Relaxed surfaces of Ni2Pd13 (P-1)

Miller indices refer to the conventional cell with roughly a = 4.8 Å, b = 6.8 Å, c = 7.3 Å, alpha = 71.7°, beta = 84.0°, gamma = 89.8°. A slab's termination, or an adsorbate's site, needn't be the most stable one. Unless it was free, the lattice is the bulk crystal's, which may come from another functional.

A (11-2) slab with O added as an adsorbate (Ni8OPd52, net moment 27.8 μB), relaxed in r2SCAN with the first 30 atoms held:
61
Lattice="8.1776 0 0 -3.9821 11.8653 0 0 0 21.1272" pbc="T T F"
Pd 1.386 2.381 5.944
Pd 6.828 2.406 5.936
Pd 2.838 4.725 5.933
Pd -0.057 4.821 5.928
Pd 4.293 7.032 5.911
Pd -2.56 9.429 5.938
Pd 0.131 9.458 5.949
Pd 4.132 2.365 5.976
Pd 1.489 7.111 5.981
Pd -3.938 11.805 5.991
Pd -1.213 11.848 5.973
Pd 1.504 11.849 5.968
Ni 5.5 4.729 6.068
Ni -1.28 7.133 6.067
Pd 2.925 9.423 6.054
Ni 2.782 7.903 8.149
Pd 1.368 0.79 8.207
Pd 6.835 0.774 8.208
Pd 5.469 3.134 8.234
Pd 0.016 3.174 8.186
Pd 2.75 3.153 8.221
Pd 1.399 5.543 8.185
Pd -1.358 5.553 8.164
Pd 4.11 5.559 8.183
Pd 0.08 7.906 8.184
Pd 5.467 7.958 8.168
Pd -1.258 10.302 8.239
Pd 1.504 10.253 8.209
Ni 4.186 10.308 8.159
Pd 4.145 0.754 8.338
Pd 4.063 8.763 10.291
Pd -0.037 1.623 10.441
Pd 6.805 3.98 10.423
Pd 0.012 6.352 10.429
Pd 2.737 6.376 10.401
Pd 5.451 6.37 10.402
Pd -1.337 8.736 10.414
Pd 1.378 8.747 10.408
Pd -2.688 11.089 10.38
Pd 2.735 11.138 10.41
Pd 2.751 1.566 10.475
Ni 5.421 1.618 10.462
Pd 1.392 3.967 10.502
Pd 4.093 3.952 10.462
Ni 0.048 11.081 10.455
Pd 5.307 0.089 12.561
Ni 1.221 2.406 12.587
Pd 6.713 2.412 12.625
Ni 2.667 4.892 12.591
Pd -2.742 9.545 12.65
Pd -0.006 9.587 12.63
Pd 2.616 0.042 12.68
Pd 8.096 0.077 12.669
Pd -0.029 4.785 12.688
Pd 5.407 4.821 12.682
Pd -1.374 7.181 12.68
Pd 1.361 7.163 12.682
Pd 4.058 7.154 12.655
Pd 2.729 9.548 12.652
Pd 4.012 2.431 12.805
O 2.404 3.376 13.588

A (11-2) slab with O added as an adsorbate (Ni8OPd52, net moment 27.9 μB), relaxed in r2SCAN with the first 30 atoms held:
61
Lattice="8.1776 0 0 -3.9821 11.8653 0 0 0 21.1272" pbc="T T F"
Pd 1.386 2.381 5.944
Pd 6.828 2.406 5.936
Pd 2.838 4.725 5.933
Pd -0.057 4.821 5.928
Pd 4.293 7.032 5.911
Pd -2.56 9.429 5.938
Pd 0.131 9.458 5.949
Pd 4.132 2.365 5.976
Pd 1.489 7.111 5.981
Pd -3.938 11.805 5.991
Pd -1.213 11.848 5.973
Pd 1.504 11.849 5.968
Ni 5.5 4.729 6.068
Ni -1.28 7.133 6.067
Pd 2.925 9.423 6.054
Ni 2.782 7.903 8.149
Pd 1.368 0.79 8.207
Pd 6.835 0.774 8.208
Pd 5.469 3.134 8.234
Pd 0.016 3.174 8.186
Pd 2.75 3.153 8.221
Pd 1.399 5.543 8.185
Pd -1.358 5.553 8.164
Pd 4.11 5.559 8.183
Pd 0.08 7.906 8.184
Pd 5.467 7.958 8.168
Pd -1.258 10.302 8.239
Pd 1.504 10.253 8.209
Ni 4.186 10.308 8.159
Pd 4.145 0.754 8.338
Pd 4.063 8.764 10.29
Pd -0.039 1.62 10.437
Pd 4.093 3.969 10.442
Pd 6.813 3.985 10.44
Pd 0.011 6.344 10.443
Pd 2.732 6.382 10.395
Pd 5.452 6.372 10.399
Pd -1.336 8.732 10.414
Pd 1.375 8.75 10.405
Pd -2.691 11.084 10.379
Pd 2.733 11.136 10.41
Pd 2.737 1.565 10.455
Ni 5.424 1.617 10.471
Pd 1.386 3.971 10.5
Ni 0.047 11.082 10.458
Pd 5.297 0.088 12.569
Ni 1.274 2.357 12.595
Pd 6.705 2.397 12.62
Ni 2.73 4.854 12.594
Pd -2.743 9.547 12.648
Pd -0.013 9.595 12.628
Pd 2.608 0.058 12.676
Pd 8.092 0.065 12.672
Pd 3.974 2.459 12.689
Pd 5.404 4.815 12.685
Pd -1.375 7.171 12.679
Pd 1.365 7.174 12.672
Pd 4.065 7.158 12.65
Pd 2.725 9.549 12.65
Pd -0.043 4.795 12.811
O 1.582 3.844 13.598

A (11-2) slab with H added as an adsorbate (HNi8Pd52, net moment 27.3 μB), relaxed in r2SCAN with the first 30 atoms held:
61
Lattice="8.1776 0 0 -3.9821 11.8653 0 0 0 21.1272" pbc="T T F"
Pd 1.386 2.381 5.944
Pd 6.828 2.406 5.936
Pd 2.838 4.725 5.933
Pd -0.057 4.821 5.928
Pd 4.293 7.032 5.911
Pd -2.56 9.429 5.938
Pd 0.131 9.458 5.949
Pd 4.132 2.365 5.976
Pd 1.489 7.111 5.981
Pd -3.938 11.805 5.991
Pd -1.213 11.848 5.973
Pd 1.504 11.849 5.968
Ni 5.5 4.729 6.068
Ni -1.28 7.133 6.067
Pd 2.925 9.423 6.054
Ni 2.782 7.903 8.149
Pd 1.368 0.79 8.207
Pd 6.835 0.774 8.208
Pd 5.469 3.134 8.234
Pd 0.016 3.174 8.186
Pd 2.75 3.153 8.221
Pd 1.399 5.543 8.185
Pd -1.358 5.553 8.164
Pd 4.11 5.559 8.183
Pd 0.08 7.906 8.184
Pd 5.467 7.958 8.168
Pd -1.258 10.302 8.239
Pd 1.504 10.253 8.209
Ni 4.186 10.308 8.159
Pd 4.145 0.754 8.338
Pd 4.061 8.77 10.289
Pd -0.051 1.621 10.436
Pd 6.808 3.982 10.441
Pd 0.016 6.349 10.449
Pd 2.735 6.395 10.387
Pd 5.456 6.371 10.401
Pd -1.341 8.733 10.417
Pd 1.369 8.745 10.424
Pd -2.696 11.087 10.386
Pd 2.716 11.135 10.415
Pd 2.738 1.568 10.456
Ni 5.421 1.619 10.472
Pd 1.391 3.978 10.478
Pd 4.092 3.973 10.453
Ni 0.037 11.08 10.465
Ni 2.716 4.79 12.51
Pd 5.275 0.09 12.572
Ni 1.308 2.375 12.555
Pd 6.697 2.395 12.632
Pd 4.079 7.155 12.643
Pd -0.018 9.584 12.634
Pd 2.588 0.1 12.688
Pd 8.077 0.067 12.672
Pd 3.918 2.486 12.712
Pd 0.033 4.67 12.735
Pd 5.394 4.803 12.691
Pd -1.369 7.159 12.685
Pd 1.378 7.151 12.73
Pd 2.723 9.55 12.656
Pd -2.743 9.552 12.652
H 1.394 5.541 13.462

A (11-2) slab with H added as an adsorbate (HNi8Pd52, net moment 27.5 μB), relaxed in r2SCAN with the first 30 atoms held:
61
Lattice="8.1776 0 0 -3.9821 11.8653 0 0 0 21.1272" pbc="T T F"
Pd 1.386 2.381 5.944
Pd 6.828 2.406 5.936
Pd 2.838 4.725 5.933
Pd -0.057 4.821 5.928
Pd 4.293 7.032 5.911
Pd -2.56 9.429 5.938
Pd 0.131 9.458 5.949
Pd 4.132 2.365 5.976
Pd 1.489 7.111 5.981
Pd -3.938 11.805 5.991
Pd -1.213 11.848 5.973
Pd 1.504 11.849 5.968
Ni 5.5 4.729 6.068
Ni -1.28 7.133 6.067
Pd 2.925 9.423 6.054
Ni 2.782 7.903 8.149
Pd 1.368 0.79 8.207
Pd 6.835 0.774 8.208
Pd 5.469 3.134 8.234
Pd 0.016 3.174 8.186
Pd 2.75 3.153 8.221
Pd 1.399 5.543 8.185
Pd -1.358 5.553 8.164
Pd 4.11 5.559 8.183
Pd 0.08 7.906 8.184
Pd 5.467 7.958 8.168
Pd -1.258 10.302 8.239
Pd 1.504 10.253 8.209
Ni 4.186 10.308 8.159
Pd 4.145 0.754 8.338
Pd 4.062 8.771 10.288
Pd -0.053 1.62 10.433
Pd 6.8 3.985 10.443
Pd 0.01 6.351 10.435
Pd 2.733 6.391 10.386
Pd 5.453 6.37 10.407
Pd -1.339 8.734 10.418
Pd 1.372 8.747 10.417
Pd -2.696 11.089 10.386
Pd 2.717 11.138 10.415
Pd 2.743 1.567 10.464
Ni 5.419 1.625 10.467
Pd 1.376 3.974 10.456
Pd 4.085 3.972 10.48
Ni 0.038 11.084 10.462
Pd 5.271 0.119 12.565
Ni 1.273 2.386 12.552
Pd 6.735 2.41 12.637
Ni 2.722 4.828 12.552
Pd 4.076 7.181 12.642
Pd -0.011 9.6 12.63
Pd 2.584 0.092 12.688
Pd 8.069 0.059 12.673
Pd 0.065 4.718 12.695
Pd 5.408 4.82 12.748
Pd 1.382 7.116 12.686
Pd -1.348 7.159 12.678
Pd -2.74 9.549 12.65
Pd 2.717 9.547 12.655
Pd 3.882 2.484 12.773
H 4.052 4.066 13.538

A (11-2) slab with H added as an adsorbate (HNi8Pd52, net moment 27.3 μB), relaxed in r2SCAN with the first 30 atoms held:
61
Lattice="8.1776 0 0 -3.9821 11.8653 0 0 0 21.1272" pbc="T T F"
Pd 1.386 2.381 5.944
Pd 6.828 2.406 5.936
Pd 2.838 4.725 5.933
Pd -0.057 4.821 5.928
Pd 4.293 7.032 5.911
Pd -2.56 9.429 5.938
Pd 0.131 9.458 5.949
Pd 4.132 2.365 5.976
Pd 1.489 7.111 5.981
Pd -3.938 11.805 5.991
Pd -1.213 11.848 5.973
Pd 1.504 11.849 5.968
Ni 5.5 4.729 6.068
Ni -1.28 7.133 6.067
Pd 2.925 9.423 6.054
Ni 2.782 7.903 8.149
Pd 1.368 0.79 8.207
Pd 6.835 0.774 8.208
Pd 5.469 3.134 8.234
Pd 0.016 3.174 8.186
Pd 2.75 3.153 8.221
Pd 1.399 5.543 8.185
Pd -1.358 5.553 8.164
Pd 4.11 5.559 8.183
Pd 0.08 7.906 8.184
Pd 5.467 7.958 8.168
Pd -1.258 10.302 8.239
Pd 1.504 10.253 8.209
Ni 4.186 10.308 8.159
Pd 4.145 0.754 8.338
Pd 4.058 8.764 10.291
Pd -0.036 1.626 10.447
Pd 6.8 3.982 10.428
Pd 0.006 6.354 10.429
Pd 2.73 6.375 10.4
Pd 5.448 6.371 10.403
Pd -1.344 8.737 10.416
Pd 1.371 8.75 10.414
Pd -2.692 11.09 10.385
Pd 2.731 11.14 10.415
Pd 2.753 1.563 10.468
Ni 5.426 1.617 10.464
Pd 1.39 3.968 10.49
Pd 4.095 3.956 10.453
Ni 0.041 11.084 10.46
Ni 1.286 2.461 12.542
Ni 2.649 4.809 12.548
Pd 5.287 0.101 12.567
Pd 6.706 2.42 12.632
Pd -0.026 9.6 12.629
Pd 2.588 0.086 12.692
Pd 8.083 0.085 12.675
Pd 0.011 4.752 12.687
Pd 5.376 4.816 12.69
Pd 4.046 7.147 12.651
Pd -1.379 7.171 12.677
Pd 1.351 7.15 12.684
Pd -2.755 9.55 12.652
Pd 2.712 9.551 12.655
Pd 3.968 2.462 12.778
H 2.56 3.29 13.403

A (11-2) slab with CO added as an adsorbate (CNi8OPd52, net moment 26.7 μB), relaxed in r2SCAN with the first 30 atoms held:
62
Lattice="8.1776 0 0 -3.9821 11.8653 0 0 0 21.1272" pbc="T T F"
Pd 1.386 2.381 5.944
Pd 6.828 2.406 5.936
Pd 2.838 4.725 5.933
Pd -0.057 4.821 5.928
Pd 4.293 7.032 5.911
Pd -2.56 9.429 5.938
Pd 0.131 9.458 5.949
Pd 4.132 2.365 5.976
Pd 1.489 7.111 5.981
Pd -3.938 11.805 5.991
Pd -1.213 11.848 5.973
Pd 1.504 11.849 5.968
Ni 5.5 4.729 6.068
Ni -1.28 7.133 6.067
Pd 2.925 9.423 6.054
Ni 2.782 7.903 8.149
Pd 1.368 0.79 8.207
Pd 6.835 0.774 8.208
Pd 5.469 3.134 8.234
Pd 0.016 3.174 8.186
Pd 2.75 3.153 8.221
Pd 1.399 5.543 8.185
Pd -1.358 5.553 8.164
Pd 4.11 5.559 8.183
Pd 0.08 7.906 8.184
Pd 5.467 7.958 8.168
Pd -1.258 10.302 8.239
Pd 1.504 10.253 8.209
Ni 4.186 10.308 8.159
Pd 4.145 0.754 8.338
Pd 4.06 8.771 10.287
Pd -0.059 1.621 10.435
Pd 6.805 3.988 10.448
Pd 2.731 6.394 10.393
Pd 5.454 6.373 10.397
Pd -1.339 8.734 10.415
Pd 1.37 8.74 10.43
Pd -2.697 11.088 10.383
Pd 2.714 11.134 10.414
Pd 2.734 1.572 10.455
Ni 5.418 1.624 10.478
Pd 1.375 3.979 10.466
Pd 4.082 3.977 10.454
Pd 0.014 6.35 10.453
Ni 0.039 11.081 10.465
Ni 1.318 2.352 12.542
Pd 5.278 0.094 12.572
Pd 6.704 2.4 12.635
Ni 2.719 4.803 12.56
Pd 4.096 7.176 12.641
Pd -2.74 9.556 12.648
Pd -0.011 9.579 12.636
Pd 2.595 0.093 12.684
Pd 8.079 0.069 12.672
Pd 3.913 2.499 12.706
Pd 5.386 4.806 12.689
Pd -1.373 7.165 12.68
Pd 2.722 9.551 12.654
Pd 0.049 4.678 12.774
Pd 1.387 7.131 12.778
C 1.596 5.443 13.953
O 1.62 5.403 15.129

A (11-2) slab with CO added as an adsorbate (CNi8OPd52, net moment 26.7 μB), relaxed in r2SCAN with the first 30 atoms held:
62
Lattice="8.1776 0 0 -3.9821 11.8653 0 0 0 21.1272" pbc="T T F"
Pd 1.386 2.381 5.944
Pd 6.828 2.406 5.936
Pd 2.838 4.725 5.933
Pd -0.057 4.821 5.928
Pd 4.293 7.032 5.911
Pd -2.56 9.429 5.938
Pd 0.131 9.458 5.949
Pd 4.132 2.365 5.976
Pd 1.489 7.111 5.981
Pd -3.938 11.805 5.991
Pd -1.213 11.848 5.973
Pd 1.504 11.849 5.968
Ni 5.5 4.729 6.068
Ni -1.28 7.133 6.067
Pd 2.925 9.423 6.054
Ni 2.782 7.903 8.149
Pd 1.368 0.79 8.207
Pd 6.835 0.774 8.208
Pd 5.469 3.134 8.234
Pd 0.016 3.174 8.186
Pd 2.75 3.153 8.221
Pd 1.399 5.543 8.185
Pd -1.358 5.553 8.164
Pd 4.11 5.559 8.183
Pd 0.08 7.906 8.184
Pd 5.467 7.958 8.168
Pd -1.258 10.302 8.239
Pd 1.504 10.253 8.209
Ni 4.186 10.308 8.159
Pd 4.145 0.754 8.338
Pd 4.059 8.767 10.302
Pd -0.049 1.62 10.437
Pd 4.089 3.966 10.446
Pd 6.805 3.982 10.433
Pd 0.012 6.353 10.443
Pd 2.729 6.393 10.401
Pd 5.447 6.374 10.411
Pd -1.341 8.732 10.417
Pd 1.369 8.748 10.427
Pd -2.695 11.085 10.387
Pd 2.72 11.14 10.411
Pd 2.741 1.566 10.454
Ni 5.421 1.621 10.475
Pd 1.386 3.97 10.461
Ni 0.038 11.082 10.468
Pd 5.278 0.108 12.572
Ni 1.317 2.402 12.554
Pd 6.719 2.401 12.635
Ni 2.723 4.832 12.555
Pd -0.02 9.589 12.634
Pd 2.59 0.111 12.687
Pd 8.084 0.075 12.674
Pd 3.914 2.498 12.713
Pd 0.057 4.688 12.682
Pd 5.408 4.783 12.677
Pd -1.367 7.154 12.685
Pd 4.072 7.164 12.734
Pd -2.744 9.546 12.652
Pd 2.716 9.581 12.651
Pd 1.35 7.138 12.769
C 2.726 6.121 13.937
O 2.739 6.076 15.114
